Relaxed structures: Imma Zn2SnO4(001) [spinel (100)] on I-42d ZnSnAs2(101)

2 cells of Zn2SnO4(001) on 2 of ZnSnAs2(101), with [100] along [010]; the film is strained by +5.0% and −2.2% in the plane and −1.7% along its normal. The learned potential PET-MAD placed the film on the substrate, for up to three pairs of terminations. DFT then relaxed up to 6 Å on each side of the interface, with the rest of the substrate held and the rest of the film rigid, and the same atoms of each slab alone.

The interface (40 As, 96 O, 44 Sn and 68 Zn atoms), relaxed in r2SCAN+rVV10:
248
Lattice="5.8506 0 0 0 13.0893 0 0 0 64.8" pbc="T T F"
As 1.704 2.165 6.83
Zn 0.044 0.653 7.383
Zn 0.465 3.813 8.107
As 1.624 5.968 8.111
As 4.279 12.252 8.194
Sn 2.922 1.294 8.969
Sn 0.326 7.775 9.419
As 1.692 9.927 9.427
As 4.544 3.259 9.674
Sn 2.955 5.232 10.264
Sn 5.843 11.761 10.267
As 1.464 0.705 11.088
As 4.315 7.309 11.128
Zn 2.841 9.264 11.542
Zn 0.029 2.613 11.618
As 1.333 4.598 12.247
As 4.239 11.142 12.254
Zn 2.925 0.01 12.902
Zn 0 6.555 12.902
As 4.388 1.912 13.433
As 1.463 8.457 13.433
Sn 2.925 3.936 14.21
Sn 0 10.481 14.21
As 4.526 5.899 14.864
As 1.6 12.444 14.864
Sn 0 1.318 15.518
Sn 2.925 7.862 15.518
As 1.463 3.342 16.296
As 4.388 9.887 16.296
Zn 0 5.244 16.827
Zn 2.925 11.789 16.827
As 4.25 0.662 17.481
As 1.325 7.207 17.481
Zn 2.925 2.625 18.135
Zn 0 9.17 18.135
As 4.388 4.527 18.666
As 1.463 11.072 18.666
Sn 0 0.007 19.444
Sn 2.925 6.551 19.444
As 1.6 1.97 20.098
As 4.526 8.515 20.098
Sn 0 3.933 20.752
Sn 2.925 10.478 20.752
As 1.463 5.957 21.529
As 4.388 12.502 21.529
Zn 2.925 1.314 22.06
Zn 0 7.859 22.06
As 4.25 3.277 22.715
As 1.325 9.822 22.715
Zn 2.925 5.24 23.369
Zn 0 11.785 23.369
As 1.463 0.597 23.9
As 4.388 7.142 23.9
Sn 0 2.622 24.677
Sn 2.925 9.167 24.677
As 1.6 4.585 25.331
As 4.526 11.13 25.331
Sn 2.925 0.003 25.986
Sn 0 6.548 25.986
As 4.388 2.028 26.763
As 1.463 8.573 26.763
Zn 2.925 3.929 27.294
Zn 0 10.474 27.294
As 4.259 5.908 27.932
As 1.252 12.478 27.9
Zn 2.98 7.903 28.562
Zn 0 1.383 28.656
As 1.542 3.189 29.163
As 4.445 9.747 29.207
Sn 2.945 11.852 29.747
Sn 0.078 5.212 29.816
As 1.657 7.188 30.501
As 4.369 0.781 30.662
Sn 2.535 2.57 31.547
Sn 5.575 8.747 31.458
As 1.276 11.008 31.728
As 4.434 4.557 31.843
Zn 3.049 6.458 32.323
As 3.456 10.447 32.705
Zn 4.007 12.869 32.817
Zn 5.709 5.015 33.806
Zn 0.388 11.675 33.829
O 3.099 6.931 34.227
Zn 1.674 1.938 34.267
O 3.176 0.429 34.428
Zn 4.615 8.266 34.379
O 3.002 3.426 34.514
O 3.143 9.94 34.461
O 0.243 0.342 34.597
O 0.212 6.788 34.603
Zn 1.781 8.355 34.59
O 0.251 9.815 34.612
Zn 4.327 2.055 34.735
O 0.13 3.276 34.676
Zn 3.086 5.128 35.365
Zn 3.141 11.813 35.48
Sn 0.238 0.232 36.637
O 4.71 5.104 36.616
O 1.554 8.358 36.642
O 4.679 8.359 36.588
Sn 0.179 9.986 36.639
O 1.544 11.64 36.609
O 4.734 11.66 36.617
O 1.58 1.822 36.683
O 4.73 1.832 36.732
Sn 0.276 3.454 36.685
O 1.555 5.138 36.663
Sn 0.181 6.732 36.653
Zn 3.13 1.834 37.907
Zn 3.137 8.374 37.879
O 0.202 10.113 38.647
O 0.219 0.07 38.662
O 0.212 3.596 38.692
O 0.186 6.642 38.67
Zn 1.657 5.128 38.789
Zn 4.579 5.096 38.753
Zn 1.666 11.643 38.768
Zn 4.607 11.661 38.771
O 3.136 0.069 38.866
O 3.128 3.587 38.871
O 3.128 6.635 38.865
O 3.135 10.124 38.858
Zn 0.21 1.83 39.656
Zn 0.21 8.375 39.656
Sn 3.135 0.194 40.887
O 1.78 1.83 40.889
O 4.49 1.83 40.89
Sn 3.135 3.467 40.888
O 1.78 5.102 40.885
O 4.49 5.103 40.885
Sn 3.135 6.738 40.887
O 1.78 8.375 40.889
O 4.49 8.375 40.89
Sn 3.135 10.011 40.888
O 1.78 11.647 40.885
O 4.49 11.647 40.885
Zn 0.21 5.103 42.119
Zn 0.21 11.648 42.119
O 3.135 0.303 42.911
O 3.134 3.357 42.911
O 3.135 6.848 42.911
O 3.134 9.902 42.911
Zn 1.672 1.829 43.016
Zn 4.597 1.83 43.016
Zn 1.672 8.374 43.016
Zn 4.597 8.375 43.016
O 0.209 0.303 43.121
O 0.21 3.358 43.121
O 0.209 6.848 43.121
O 0.21 9.902 43.121
Zn 3.135 5.103 43.913
Zn 3.135 11.647 43.913
Sn 0.21 0.194 45.145
O 1.565 1.83 45.142
O 4.705 1.83 45.142
Sn 0.21 3.466 45.144
O 1.564 5.102 45.147
O 4.706 5.103 45.147
Sn 0.21 6.739 45.145
O 1.565 8.375 45.142
O 4.705 8.375 45.142
Sn 0.21 10.011 45.144
O 1.564 11.647 45.147
O 4.706 11.647 45.147
Zn 3.135 1.831 46.376
Zn 3.135 8.375 46.376
O 0.209 0.085 47.168
O 0.21 3.575 47.168
O 0.209 6.63 47.168
O 0.21 10.12 47.168
Zn 1.672 5.102 47.273
Zn 4.598 5.102 47.273
Zn 1.672 11.647 47.273
Zn 4.598 11.646 47.273
O 3.135 0.085 47.378
O 3.134 3.575 47.379
O 3.135 6.63 47.378
O 3.134 10.12 47.379
Zn 0.21 1.83 48.171
Zn 0.21 8.375 48.171
Sn 3.135 0.194 49.402
O 1.78 1.83 49.404
O 4.49 1.83 49.405
Sn 3.135 3.467 49.403
O 1.78 5.102 49.4
O 4.49 5.103 49.4
Sn 3.135 6.738 49.402
O 1.78 8.375 49.404
O 4.49 8.375 49.405
Sn 3.135 10.011 49.403
O 1.78 11.647 49.4
O 4.49 11.647 49.4
Zn 0.21 5.103 50.634
Zn 0.21 11.648 50.634
O 3.135 0.303 51.426
O 3.134 3.357 51.426
O 3.135 6.848 51.426
O 3.134 9.902 51.426
Zn 1.672 1.829 51.531
Zn 4.597 1.83 51.531
Zn 1.672 8.374 51.531
Zn 4.597 8.375 51.531
O 0.209 0.303 51.636
O 0.21 3.358 51.636
O 0.209 6.848 51.636
O 0.21 9.902 51.636
Zn 3.135 5.103 52.428
Zn 3.135 11.647 52.428
O 1.554 1.829 53.626
O 4.716 1.828 53.626
O 1.554 8.374 53.626
O 4.716 8.373 53.626
Sn 0.21 0.193 53.66
Sn 0.211 3.466 53.66
O 1.556 5.103 53.66
O 4.713 5.102 53.66
Sn 0.21 6.737 53.66
Sn 0.211 10.011 53.66
O 1.556 11.647 53.66
O 4.713 11.646 53.66
Zn 3.135 1.83 54.819
Zn 3.135 8.374 54.819
O 0.206 0.1 55.694
O 0.205 3.557 55.694
O 0.206 6.645 55.694
O 0.205 10.102 55.694
O 3.13 0.091 55.771
O 3.13 3.57 55.772
Zn 1.64 5.102 55.801
Zn 4.616 5.101 55.792
O 3.13 6.635 55.771
O 3.13 10.115 55.772
Zn 1.64 11.646 55.801
Zn 4.616 11.646 55.792
Zn 0.21 1.828 56.761
Zn 0.21 8.372 56.761
Sn 3.135 0.197 57.771
Sn 3.133 3.461 57.771
Sn 3.135 6.741 57.771
Sn 3.133 10.006 57.771
O 4.437 1.829 57.948
O 1.84 5.101 57.898
O 4.427 5.1 57.894
O 4.437 8.374 57.948
O 1.84 11.646 57.898
O 4.427 11.645 57.894
O 1.828 1.828 57.953
O 1.828 8.373 57.953

The strained slab of Imma Zn2SnO4(001) [spinel (100)] alone (96 O, 24 Sn and 48 Zn atoms), relaxed in r2SCAN+rVV10:
168
Lattice="5.8506 0 0 0 13.0893 0 0 0 38.4" pbc="T T F"
O 3.623 4.055 7.295
Zn 5.287 4.957 7.308
O 3.623 10.6 7.294
Zn 5.286 11.501 7.308
O 3.103 0.685 7.521
O 3.103 7.23 7.521
Zn 1.486 1.613 7.581
Zn 1.486 8.158 7.581
O 0.188 0.087 7.771
Zn 4.168 2.242 7.788
O 0.297 3.143 7.769
O 0.188 6.632 7.772
Zn 4.168 8.787 7.789
O 0.297 9.688 7.769
Zn 2.934 5.468 8.432
Zn 2.934 12.013 8.431
Sn 0.134 0.186 9.81
O 1.537 1.771 9.835
O 4.677 1.863 9.81
Sn 0.266 3.426 9.825
O 1.559 5.106 9.8
O 4.719 5.069 9.782
Sn 0.134 6.731 9.81
O 1.538 8.316 9.835
O 4.677 8.408 9.811
Sn 0.266 9.97 9.825
O 4.718 11.613 9.782
O 1.56 11.651 9.801
Zn 3.113 1.813 11.06
Zn 3.113 8.357 11.061
O 0.177 0.074 11.83
O 0.222 3.566 11.837
O 0.177 6.618 11.83
O 0.222 10.111 11.837
Zn 1.66 5.112 11.929
Zn 4.582 5.065 11.909
Zn 4.582 11.61 11.908
Zn 1.66 11.656 11.93
O 3.125 0.064 12.028
O 3.127 3.561 12.031
O 3.126 6.608 12.028
O 3.127 10.106 12.031
Zn 0.207 1.814 12.818
Zn 0.207 8.359 12.818
Sn 3.133 0.178 14.049
Sn 3.133 3.451 14.05
O 1.778 5.087 14.047
O 4.488 5.087 14.047
Sn 3.133 6.723 14.049
Sn 3.133 9.995 14.05
O 1.778 11.631 14.047
O 4.488 11.632 14.047
O 1.778 1.814 14.052
O 4.487 1.814 14.052
O 1.778 8.359 14.052
O 4.487 8.359 14.052
Zn 0.207 5.087 15.281
Zn 0.207 11.632 15.281
O 3.133 0.287 16.073
O 3.132 3.341 16.073
O 3.133 6.832 16.073
O 3.132 9.886 16.073
Zn 1.67 1.814 16.178
Zn 4.595 1.814 16.178
Zn 1.67 8.358 16.178
Zn 4.595 8.359 16.178
O 0.207 0.287 16.284
O 0.208 3.342 16.283
O 0.207 6.832 16.284
O 0.208 9.886 16.283
Zn 3.133 5.087 17.076
Zn 3.133 11.631 17.076
Sn 0.208 0.179 18.308
O 1.562 1.815 18.304
O 4.703 1.814 18.305
Sn 0.207 3.45 18.306
O 1.562 5.087 18.309
O 4.704 5.087 18.309
Sn 0.208 6.723 18.308
O 1.562 8.359 18.304
O 4.703 8.359 18.305
Sn 0.207 9.995 18.306
O 1.562 11.631 18.309
O 4.704 11.631 18.309
Zn 3.133 1.815 19.538
Zn 3.133 8.359 19.538
O 0.207 0.069 20.331
O 0.208 3.559 20.331
O 0.207 6.614 20.331
O 0.208 10.104 20.331
Zn 1.67 5.087 20.436
Zn 4.595 5.086 20.435
Zn 1.67 11.631 20.436
Zn 4.595 11.631 20.435
O 3.133 0.07 20.541
O 3.132 3.56 20.541
O 3.133 6.614 20.541
O 3.132 10.104 20.541
Zn 0.207 1.814 21.333
Zn 0.207 8.359 21.333
Sn 3.133 0.178 22.564
O 1.778 1.814 22.567
O 4.487 1.814 22.567
Sn 3.133 3.451 22.565
O 1.778 5.087 22.562
O 4.488 5.087 22.562
Sn 3.133 6.723 22.564
O 1.778 8.359 22.567
O 4.487 8.359 22.567
Sn 3.133 9.995 22.565
O 1.778 11.631 22.562
O 4.488 11.632 22.562
Zn 0.207 5.087 23.796
Zn 0.207 11.632 23.796
O 3.133 0.287 24.588
O 3.132 3.341 24.588
O 3.133 6.832 24.588
O 3.132 9.886 24.588
Zn 1.67 1.814 24.693
Zn 4.595 1.814 24.693
Zn 1.67 8.358 24.693
Zn 4.595 8.359 24.693
O 0.207 0.287 24.799
O 0.208 3.342 24.798
O 0.207 6.832 24.799
O 0.208 9.886 24.798
Zn 3.133 5.087 25.591
Zn 3.133 11.631 25.591
Sn 0.208 0.177 26.823
O 1.551 1.814 26.788
O 4.713 1.812 26.788
Sn 0.208 3.45 26.823
O 1.554 5.087 26.823
O 4.71 5.086 26.823
Sn 0.208 6.722 26.823
O 1.551 8.358 26.788
O 4.713 8.357 26.788
Sn 0.208 9.995 26.823
O 1.554 11.632 26.823
O 4.71 11.631 26.823
Zn 3.133 1.814 27.981
Zn 3.133 8.359 27.981
O 0.204 0.085 28.856
O 3.127 0.075 28.934
O 0.203 3.541 28.856
O 3.127 3.554 28.934
O 0.204 6.629 28.856
O 3.127 6.62 28.934
O 0.203 10.086 28.856
O 3.127 10.099 28.934
Zn 1.638 5.086 28.963
Zn 4.613 5.085 28.955
Zn 1.638 11.631 28.963
Zn 4.613 11.63 28.955
Zn 0.208 1.812 29.923
Zn 0.208 8.357 29.923
Sn 3.132 0.181 30.933
Sn 3.131 3.446 30.934
Sn 3.132 6.726 30.933
Sn 3.131 9.99 30.934
O 1.826 1.812 31.116
O 4.434 1.813 31.111
O 1.837 5.085 31.06
O 4.424 5.084 31.056
O 1.826 8.357 31.116
O 4.434 8.358 31.111
O 1.837 11.63 31.06
O 4.424 11.629 31.056

The interface (40 As, 96 O, 44 Sn and 68 Zn atoms), relaxed in r2SCAN+rVV10:
248
Lattice="5.8506 0 0 0 13.0893 0 0 0 64.8" pbc="T T F"
As 1.704 2.165 6.583
Zn 0.044 0.653 7.136
Zn 0.465 3.813 7.861
As 1.624 5.968 7.865
As 4.279 12.252 7.947
Sn 2.922 1.294 8.723
Sn 0.326 7.775 9.172
As 1.692 9.927 9.181
As 4.544 3.259 9.428
Sn 2.955 5.232 10.017
Sn 5.843 11.761 10.02
As 1.464 0.705 10.841
As 4.315 7.309 10.881
Zn 2.841 9.264 11.295
Zn 0.029 2.613 11.371
As 1.333 4.598 12
As 4.239 11.142 12.007
Zn 2.925 0.01 12.655
Zn 0 6.555 12.655
As 4.388 1.912 13.186
As 1.463 8.457 13.186
Sn 2.925 3.936 13.963
Sn 0 10.481 13.963
As 4.526 5.899 14.617
As 1.6 12.444 14.617
Sn 0 1.318 15.271
Sn 2.925 7.862 15.271
As 1.463 3.342 16.049
As 4.388 9.887 16.049
Zn 0 5.244 16.58
Zn 2.925 11.789 16.58
As 4.25 0.662 17.234
As 1.325 7.207 17.234
Zn 2.925 2.625 17.888
Zn 0 9.17 17.888
As 4.388 4.527 18.419
As 1.463 11.072 18.419
Sn 0 0.007 19.197
Sn 2.925 6.551 19.197
As 1.6 1.97 19.851
As 4.526 8.515 19.851
Sn 0 3.933 20.505
Sn 2.925 10.478 20.505
As 1.463 5.957 21.283
As 4.388 12.502 21.283
Zn 2.925 1.314 21.814
Zn 0 7.859 21.814
As 4.25 3.277 22.468
As 1.325 9.822 22.468
Zn 2.925 5.24 23.122
Zn 0 11.785 23.122
As 1.463 0.597 23.653
As 4.388 7.142 23.653
Sn 0 2.622 24.43
Sn 2.925 9.167 24.43
As 1.6 4.585 25.085
As 4.526 11.13 25.085
Sn 2.925 0.003 25.739
Sn 0 6.548 25.739
As 4.388 2.028 26.516
As 1.463 8.573 26.516
Zn 2.925 3.929 27.047
Zn 0 10.474 27.047
As 4.221 5.894 27.678
As 1.336 12.452 27.726
Zn 2.884 7.819 28.395
Zn 5.76 1.246 28.455
As 4.309 9.776 28.746
As 1.374 3.218 28.87
Sn 5.833 5.315 29.642
Sn 2.959 11.821 29.706
As 1.621 7.155 30.422
Sn 3.179 2.61 30.622
As 4.676 0.525 30.657
Sn 0.08 9.272 30.705
As 1.165 11.47 31.579
As 4.44 4.575 31.733
As 3.967 8.703 32.235
Zn 3.07 6.471 32.355
Zn 2.25 10.305 33.415
O 3.625 6.396 34.373
O 0.549 6.523 34.422
Sn 5.115 8.151 34.441
O 0.617 0.099 34.523
O 3.809 0.114 34.507
O 3.779 3.229 34.548
O 0.575 3.265 34.531
Sn 5.092 4.857 34.484
O 0.574 9.972 34.523
Sn 5.121 1.69 34.672
O 3.689 10.265 34.685
Sn 5.146 11.648 34.731
Zn 2.116 6.537 35.709
Zn 2.219 0.098 35.75
O 5.052 8.313 36.44
O 5.078 4.877 36.52
Zn 0.708 3.348 36.64
Zn 3.604 3.343 36.62
Zn 0.712 9.848 36.65
O 5.106 1.794 36.674
O 2.144 8.321 36.719
Zn 3.632 9.892 36.67
O 5.155 11.427 36.711
O 2.172 1.803 36.769
O 2.15 4.856 36.761
O 2.16 11.443 36.77
Zn 5.081 6.583 37.521
Zn 5.1 0.087 37.663
O 0.829 0.071 38.828
O 3.505 0.062 38.816
Sn 2.169 1.711 38.783
O 0.812 3.343 38.778
O 3.516 3.348 38.772
Sn 2.161 4.968 38.779
O 0.801 6.608 38.77
O 3.516 6.609 38.769
Sn 2.16 8.228 38.764
O 0.81 9.856 38.759
O 3.514 9.861 38.754
Sn 2.155 11.517 38.779
Zn 5.088 3.335 40.003
Zn 5.088 9.88 40.003
O 2.162 1.59 40.795
O 2.163 5.08 40.795
O 2.162 8.134 40.795
O 2.163 11.625 40.795
Zn 0.7 0.062 40.9
Zn 3.625 0.062 40.9
Zn 0.7 6.607 40.9
Zn 3.625 6.607 40.9
O 5.088 1.59 41.005
O 5.087 5.08 41.005
O 5.088 8.135 41.005
O 5.087 11.625 41.005
Zn 2.163 3.335 41.798
Zn 2.163 9.88 41.798
O 0.592 0.063 43.026
O 3.733 0.062 43.026
Sn 5.088 1.699 43.028
O 0.592 3.335 43.031
O 3.734 3.335 43.031
Sn 5.088 4.971 43.029
O 0.592 6.608 43.026
O 3.733 6.607 43.026
Sn 5.088 8.243 43.028
O 0.592 9.88 43.031
O 3.734 9.88 43.031
Sn 5.088 11.516 43.029
Zn 2.163 0.063 44.26
Zn 2.163 6.608 44.26
O 5.088 1.808 45.052
O 5.087 4.862 45.052
O 5.088 8.352 45.052
O 5.087 11.407 45.052
Zn 0.7 3.335 45.157
Zn 3.625 3.334 45.157
Zn 0.7 9.88 45.157
Zn 3.625 9.879 45.157
O 2.162 1.808 45.263
O 2.163 4.862 45.263
O 2.162 8.352 45.263
O 2.163 11.407 45.263
Zn 5.088 0.063 46.055
Zn 5.088 6.607 46.055
O 0.808 0.063 47.289
O 3.517 0.063 47.289
Sn 2.163 1.699 47.287
O 0.808 3.335 47.284
O 3.518 3.335 47.284
Sn 2.163 4.971 47.286
O 0.808 6.607 47.289
O 3.517 6.607 47.289
Sn 2.163 8.244 47.287
O 0.808 9.88 47.284
O 3.518 9.88 47.284
Sn 2.163 11.515 47.286
Zn 5.088 3.335 48.518
Zn 5.088 9.88 48.518
O 2.162 1.59 49.31
O 2.163 5.08 49.31
O 2.162 8.134 49.31
O 2.163 11.625 49.31
Zn 0.7 0.062 49.415
Zn 3.625 0.062 49.415
Zn 0.7 6.607 49.415
Zn 3.625 6.607 49.415
O 5.088 1.59 49.52
O 5.087 5.08 49.52
O 5.088 8.135 49.52
O 5.087 11.625 49.52
Zn 2.163 3.335 50.312
Zn 2.163 9.88 50.312
O 0.592 0.063 51.541
O 3.733 0.062 51.541
Sn 5.088 1.699 51.543
O 0.592 3.335 51.546
O 3.734 3.335 51.546
Sn 5.088 4.971 51.544
O 0.592 6.608 51.541
O 3.733 6.607 51.541
Sn 5.088 8.243 51.543
O 0.592 9.88 51.546
O 3.734 9.88 51.546
Sn 5.088 11.516 51.544
Zn 2.163 0.063 52.775
Zn 2.163 6.608 52.775
O 5.088 1.808 53.567
O 5.087 4.862 53.567
O 5.088 8.352 53.567
O 5.087 11.407 53.567
O 2.161 1.82 53.737
Zn 0.7 3.335 53.672
Zn 3.625 3.334 53.672
O 2.162 4.851 53.735
O 2.161 8.365 53.737
Zn 0.7 9.88 53.672
Zn 3.625 9.879 53.672
O 2.162 11.396 53.735
Zn 5.089 0.062 54.543
Zn 5.089 6.606 54.543
O 0.826 0.062 55.742
O 3.498 0.063 55.739
O 0.826 6.607 55.742
O 3.498 6.607 55.739
Sn 2.163 1.675 55.757
O 0.841 3.333 55.837
O 3.484 3.335 55.833
Sn 2.163 4.993 55.755
Sn 2.163 8.22 55.757
O 0.841 9.878 55.837
O 3.484 9.879 55.833
Sn 2.163 11.538 55.755
Zn 5.084 3.334 57.203
Zn 5.084 9.879 57.203
O 2.16 1.521 57.841
O 2.156 5.148 57.84
O 2.16 8.066 57.841
O 2.156 11.693 57.84
Zn 0.512 0.061 57.859
Zn 3.802 0.063 57.865
Zn 0.512 6.606 57.859
Zn 3.802 6.607 57.865
O 5.084 1.557 57.967
O 5.081 5.111 57.967
O 5.084 8.101 57.967
O 5.081 11.656 57.967
Zn 2.149 3.336 58.207
Zn 2.149 9.88 58.207

The strained slab of Imma Zn2SnO4(001) [spinel (100)] alone (96 O, 24 Sn and 48 Zn atoms), relaxed in r2SCAN+rVV10:
168
Lattice="5.8506 0 0 0 13.0893 0 0 0 38.4" pbc="T T F"
O 0.535 0.067 7.341
O 3.777 0.067 7.341
O 0.535 6.612 7.341
O 3.777 6.612 7.341
O 0.522 3.339 7.389
O 3.79 3.339 7.388
O 0.522 9.884 7.39
O 3.789 9.884 7.388
Sn 5.082 1.697 7.518
Sn 5.081 4.982 7.518
Sn 5.081 8.242 7.518
Sn 5.081 11.526 7.519
Zn 2.156 0.067 8.542
Zn 2.156 6.612 8.542
O 5.08 1.8 9.51
Zn 0.719 3.339 9.498
Zn 3.59 3.339 9.495
O 5.081 4.878 9.51
O 5.081 8.345 9.51
Zn 0.719 9.884 9.498
Zn 3.589 9.884 9.495
O 5.08 11.423 9.51
O 2.155 1.792 9.598
O 2.155 4.887 9.598
O 2.155 8.337 9.598
O 2.156 11.431 9.598
Zn 5.082 0.067 10.482
Zn 5.082 6.612 10.482
Sn 2.157 1.704 11.632
O 0.809 3.34 11.623
O 3.505 3.34 11.622
Sn 2.157 4.975 11.632
Sn 2.157 8.249 11.632
O 0.809 9.884 11.623
O 3.505 9.884 11.622
Sn 2.157 11.52 11.632
O 0.815 0.067 11.658
O 3.499 0.067 11.658
O 0.815 6.612 11.657
O 3.499 6.612 11.658
Zn 5.082 3.34 12.86
Zn 5.082 9.885 12.86
O 2.156 1.595 13.652
O 2.157 5.085 13.652
O 2.156 8.139 13.652
O 2.157 11.63 13.652
Zn 0.694 0.067 13.757
Zn 3.619 0.067 13.757
Zn 0.694 6.611 13.757
Zn 3.619 6.612 13.757
O 5.083 1.595 13.862
O 5.082 5.085 13.863
O 5.083 8.14 13.862
O 5.082 11.63 13.863
Zn 2.157 3.34 14.655
Zn 2.157 9.884 14.655
O 0.587 0.068 15.883
O 3.727 0.067 15.883
Sn 5.083 1.703 15.885
O 0.586 3.34 15.888
O 3.728 3.34 15.888
Sn 5.083 4.976 15.886
O 0.587 6.612 15.883
O 3.727 6.612 15.883
Sn 5.083 8.248 15.885
O 0.586 9.884 15.888
O 3.728 9.884 15.888
Sn 5.083 11.521 15.886
Zn 2.157 0.068 17.117
Zn 2.157 6.612 17.117
O 5.083 1.813 17.91
O 5.082 4.867 17.909
O 5.083 8.357 17.91
O 5.082 11.412 17.909
Zn 0.694 3.34 18.015
Zn 3.62 3.339 18.014
Zn 0.694 9.884 18.015
Zn 3.62 9.884 18.014
O 2.156 1.813 18.12
O 2.157 4.867 18.12
O 2.156 8.357 18.12
O 2.157 11.412 18.12
Zn 5.082 0.068 18.912
Zn 5.082 6.612 18.912
O 0.802 0.067 20.146
O 3.512 0.067 20.146
Sn 2.157 1.704 20.144
O 0.802 3.34 20.141
O 3.512 3.34 20.141
Sn 2.157 4.976 20.143
O 0.802 6.612 20.146
O 3.512 6.612 20.146
Sn 2.157 8.249 20.144
O 0.802 9.884 20.141
O 3.512 9.885 20.141
Sn 2.157 11.52 20.143
Zn 5.082 3.34 21.375
Zn 5.082 9.885 21.375
O 2.156 1.595 22.167
O 2.157 5.085 22.167
O 2.156 8.139 22.167
O 2.157 11.63 22.167
Zn 0.694 0.067 22.272
Zn 3.619 0.067 22.272
Zn 0.694 6.611 22.272
Zn 3.619 6.612 22.272
O 5.083 1.595 22.377
O 5.082 5.085 22.378
O 5.083 8.14 22.377
O 5.082 11.63 22.378
Zn 2.157 3.34 23.17
Zn 2.157 9.884 23.17
O 0.587 0.068 24.398
O 3.727 0.067 24.398
Sn 5.083 1.703 24.4
O 0.586 3.34 24.403
O 3.728 3.34 24.403
Sn 5.083 4.976 24.401
O 0.587 6.612 24.398
O 3.727 6.612 24.398
Sn 5.083 8.248 24.4
O 0.586 9.884 24.403
O 3.728 9.884 24.403
Sn 5.083 11.521 24.401
Zn 2.157 0.068 25.632
Zn 2.157 6.612 25.632
O 5.083 1.813 26.424
O 5.082 4.867 26.424
O 5.083 8.357 26.424
O 5.082 11.412 26.424
Zn 0.694 3.34 26.53
Zn 3.62 3.339 26.529
Zn 0.694 9.884 26.53
Zn 3.62 9.884 26.529
O 2.156 1.825 26.594
O 2.156 4.856 26.592
O 2.156 8.37 26.594
O 2.156 11.401 26.592
Zn 5.083 0.067 27.4
Zn 5.083 6.611 27.4
O 0.82 0.067 28.599
O 3.493 0.067 28.596
Sn 2.158 1.68 28.614
Sn 2.158 4.998 28.613
O 0.82 6.611 28.599
O 3.493 6.612 28.596
Sn 2.158 8.225 28.614
Sn 2.158 11.543 28.613
O 0.835 3.338 28.694
O 3.478 3.34 28.69
O 0.835 9.883 28.694
O 3.478 9.884 28.69
Zn 5.079 3.339 30.061
Zn 5.079 9.883 30.061
Zn 0.507 0.066 30.716
Zn 3.796 0.068 30.722
O 2.154 1.526 30.698
O 2.151 5.153 30.697
Zn 0.507 6.611 30.716
Zn 3.796 6.612 30.722
O 2.154 8.071 30.698
O 2.151 11.698 30.697
O 5.078 1.562 30.824
O 5.075 5.116 30.824
O 5.078 8.106 30.824
O 5.075 11.661 30.824
Zn 2.143 3.34 31.064
Zn 2.143 9.885 31.064
